Relaxed structures: Pnma Sr2Sn(001) on Fm-3m Xe(100)

3 cells of Sr2Sn(001) on 7 of Xe(100), with [1-10] along [01-3]; the film is strained by +1.5% and −4.1% in the plane and +1.3% along its normal. The learned potential PET-MAD placed the film on the substrate, for up to three pairs of terminations. DFT then relaxed up to 6 Å on each side of the interface, with the rest of the substrate held and the rest of the film rigid, and the same atoms of each slab alone.

The interface (30 Sn, 60 Sr and 42 Xe atoms), relaxed in r2SCAN+rVV10:
132
Lattice="4.3282 8.6563 0 -12.9845 4.3282 0 0 0 56" pbc="T T F"
Xe -2.187 2.17 6.635
Xe -10.843 6.498 6.635
Xe -6.515 6.498 6.635
Xe -2.187 6.498 6.635
Xe 2.141 6.498 6.635
Xe -6.515 10.826 6.635
Xe -2.187 10.826 6.635
Xe -8.668 4.323 9.794
Xe -4.339 4.323 9.794
Xe -0.011 4.323 9.794
Xe -8.668 8.651 9.794
Xe -4.339 8.651 9.794
Xe -0.011 8.651 9.794
Xe 4.317 8.651 9.794
Xe -6.492 2.164 12.913
Xe -2.164 2.164 12.913
Xe -10.82 6.492 12.913
Xe -6.492 6.492 12.913
Xe -2.164 6.492 12.913
Xe 2.164 6.492 12.913
Xe -6.492 10.82 12.913
Xe 0 0 15.974
Xe -8.656 4.328 15.974
Xe -4.328 4.328 15.974
Xe 0 4.328 15.974
Xe -8.656 8.656 15.974
Xe -4.328 8.656 15.974
Xe 0 8.656 15.974
Xe -6.485 2.188 19.066
Xe -2.175 2.174 19.065
Xe -10.825 6.538 19.093
Xe -6.494 6.531 19.078
Xe -2.132 6.517 19.058
Xe 2.185 6.498 19.113
Xe -6.5 10.833 19.082
Xe -12.948 4.348 22.103
Xe -8.638 4.392 22.107
Xe -4.292 8.685 22.063
Xe -4.341 4.368 22.196
Xe -0.065 4.406 22.163
Xe 0.07 8.736 22.249
Xe -8.683 8.685 22.369
Sr -1.808 3.893 25.626
Sr -4.708 8.225 25.662
Sr -7.582 12.553 25.658
Sn 1.171 2.712 26.302
Sn -1.73 7.03 26.291
Sn -4.601 11.366 26.312
Sr -6.054 4.388 26.401
Sr -8.949 8.716 26.392
Sr 1.145 8.714 26.389
Sr -9.557 5.366 28.064
Sr 0.534 5.364 28.059
Sr -2.343 9.685 28.059
Sn -3.787 2.713 28.305
Sn -6.678 7.046 28.311
Sn 3.419 7.046 28.305
Sr -0.449 1.742 29.102
Sr -3.333 6.065 29.106
Sr -6.219 10.399 29.112
Sr -6.955 3.903 30.529
Sr -9.84 8.232 30.529
Sr 0.259 8.232 30.529
Sn -10.371 4.873 31.221
Sn -0.272 4.873 31.221
Sn -3.157 9.202 31.221
Sr -3.182 3.133 31.621
Sr -6.068 7.461 31.621
Sr -8.953 11.789 31.621
Sr 0.493 2.296 33.104
Sr -2.393 6.625 33.104
Sr -5.278 10.953 33.104
Sn -5.304 4.885 33.502
Sn -8.189 9.213 33.502
Sn 1.91 9.213 33.502
Sr -8.722 5.853 34.196
Sr 1.377 5.853 34.196
Sr -1.509 10.182 34.196
Sr -2.228 3.688 35.635
Sr -5.113 8.016 35.635
Sr -7.998 12.344 35.635
Sn 1.192 2.719 36.325
Sn -1.694 7.047 36.325
Sn -4.579 11.375 36.325
Sr -5.996 4.462 36.724
Sr -8.882 8.79 36.724
Sr 1.217 8.79 36.724
Sr -9.672 5.296 38.211
Sr 0.427 5.296 38.211
Sr -2.458 9.624 38.211
Sn -3.875 2.708 38.609
Sn -6.761 7.036 38.609
Sn 3.338 7.036 38.609
Sr -0.459 1.737 39.299
Sr -3.345 6.065 39.299
Sr -6.23 10.393 39.299
Sr -6.955 3.903 40.74
Sr -9.84 8.232 40.74
Sr 0.259 8.232 40.74
Sn -10.371 4.873 41.432
Sn -0.272 4.873 41.432
Sn -3.157 9.202 41.432
Sr -3.182 3.133 41.833
Sr -6.068 7.461 41.833
Sr -8.953 11.789 41.833
Sr 0.493 2.296 43.316
Sr -2.393 6.625 43.316
Sr -5.278 10.953 43.316
Sn -5.304 4.885 43.714
Sn -8.189 9.213 43.714
Sn 1.91 9.213 43.714
Sr -8.722 5.853 44.407
Sr 1.377 5.853 44.407
Sr -1.509 10.182 44.407
Sr -2.205 3.705 45.826
Sr -5.09 8.033 45.826
Sr -7.976 12.361 45.826
Sn 1.135 2.72 46.626
Sn -1.751 7.048 46.626
Sn -4.636 11.376 46.626
Sr -6.099 4.4 46.884
Sr -8.984 8.728 46.884
Sr 1.115 8.728 46.884
Sn -3.833 2.732 48.598
Sr -9.573 5.375 48.617
Sr 0.526 5.375 48.617
Sn -6.718 7.061 48.598
Sn 3.381 7.061 48.598
Sr -2.36 9.703 48.617
Sr -0.859 1.533 49.341
Sr -3.744 5.861 49.341
Sr -6.63 10.189 49.341

The strained slab of Pnma Sr2Sn(001) alone (30 Sn and 60 Sr atoms), relaxed in r2SCAN+rVV10:
90
Lattice="4.3282 8.6563 0 -12.9845 4.3282 0 0 0 38.4" pbc="T T F"
Sr -1.797 3.903 7.344
Sr -4.684 8.231 7.341
Sr -7.57 12.565 7.344
Sn 1.168 2.716 8.037
Sn -1.722 7.04 8.034
Sn -4.61 11.368 8.034
Sr -6.061 4.389 8.107
Sr -8.941 8.723 8.109
Sr 1.151 8.719 8.107
Sr -9.554 5.368 9.792
Sr 0.543 5.37 9.793
Sr -2.345 9.694 9.792
Sn -3.784 2.72 10.03
Sn -6.666 7.049 10.03
Sn 3.431 7.052 10.031
Sr -0.448 1.745 10.833
Sr -3.336 6.07 10.831
Sr -6.221 10.401 10.834
Sr -6.934 3.912 12.26
Sr -9.819 8.24 12.26
Sr 0.28 8.24 12.26
Sn -10.35 4.882 12.952
Sn -0.251 4.882 12.952
Sn -3.136 9.21 12.952
Sr -3.161 3.142 13.353
Sr -6.046 7.47 13.353
Sr -8.932 11.798 13.353
Sr 0.514 2.305 14.835
Sr -2.372 6.633 14.835
Sr -5.257 10.962 14.835
Sn -5.282 4.894 15.234
Sn -8.168 9.222 15.234
Sn 1.931 9.222 15.234
Sr -8.701 5.862 15.927
Sr 1.398 5.862 15.927
Sr -1.488 10.191 15.927
Sr -2.206 3.697 17.367
Sr -5.092 8.025 17.367
Sr -7.977 12.353 17.367
Sn 1.213 2.728 18.057
Sn -1.672 7.056 18.057
Sn -4.558 11.384 18.057
Sr -5.975 4.471 18.456
Sr -8.861 8.799 18.456
Sr 1.238 8.799 18.456
Sr -9.651 5.305 19.942
Sr 0.449 5.305 19.942
Sr -2.437 9.633 19.942
Sn -3.854 2.717 20.341
Sn -6.739 7.045 20.341
Sn 3.36 7.045 20.341
Sr -0.438 1.746 21.031
Sr -3.324 6.074 21.031
Sr -6.209 10.402 21.031
Sr -6.934 3.912 22.472
Sr -9.819 8.24 22.472
Sr 0.28 8.24 22.472
Sn -10.35 4.882 23.164
Sn -0.251 4.882 23.164
Sn -3.136 9.21 23.164
Sr -3.161 3.142 23.565
Sr -6.046 7.47 23.565
Sr -8.932 11.798 23.565
Sr 0.514 2.305 25.047
Sr -2.372 6.633 25.047
Sr -5.257 10.962 25.047
Sn -5.282 4.894 25.446
Sn -8.168 9.222 25.446
Sn 1.931 9.222 25.446
Sr -8.701 5.862 26.139
Sr 1.398 5.862 26.139
Sr -1.488 10.191 26.139
Sr -2.183 3.714 27.558
Sr -5.069 8.042 27.558
Sr -7.954 12.37 27.558
Sn 1.156 2.729 28.358
Sn -1.729 7.057 28.358
Sn -4.615 11.385 28.358
Sr -6.078 4.409 28.616
Sr -8.963 8.737 28.616
Sr 1.136 8.737 28.616
Sn -3.812 2.741 30.329
Sr -9.552 5.383 30.349
Sr 0.547 5.384 30.349
Sn -6.697 7.07 30.329
Sn 3.402 7.07 30.329
Sr -2.338 9.712 30.349
Sr -0.838 1.542 31.073
Sr -3.723 5.87 31.073
Sr -6.608 10.198 31.073
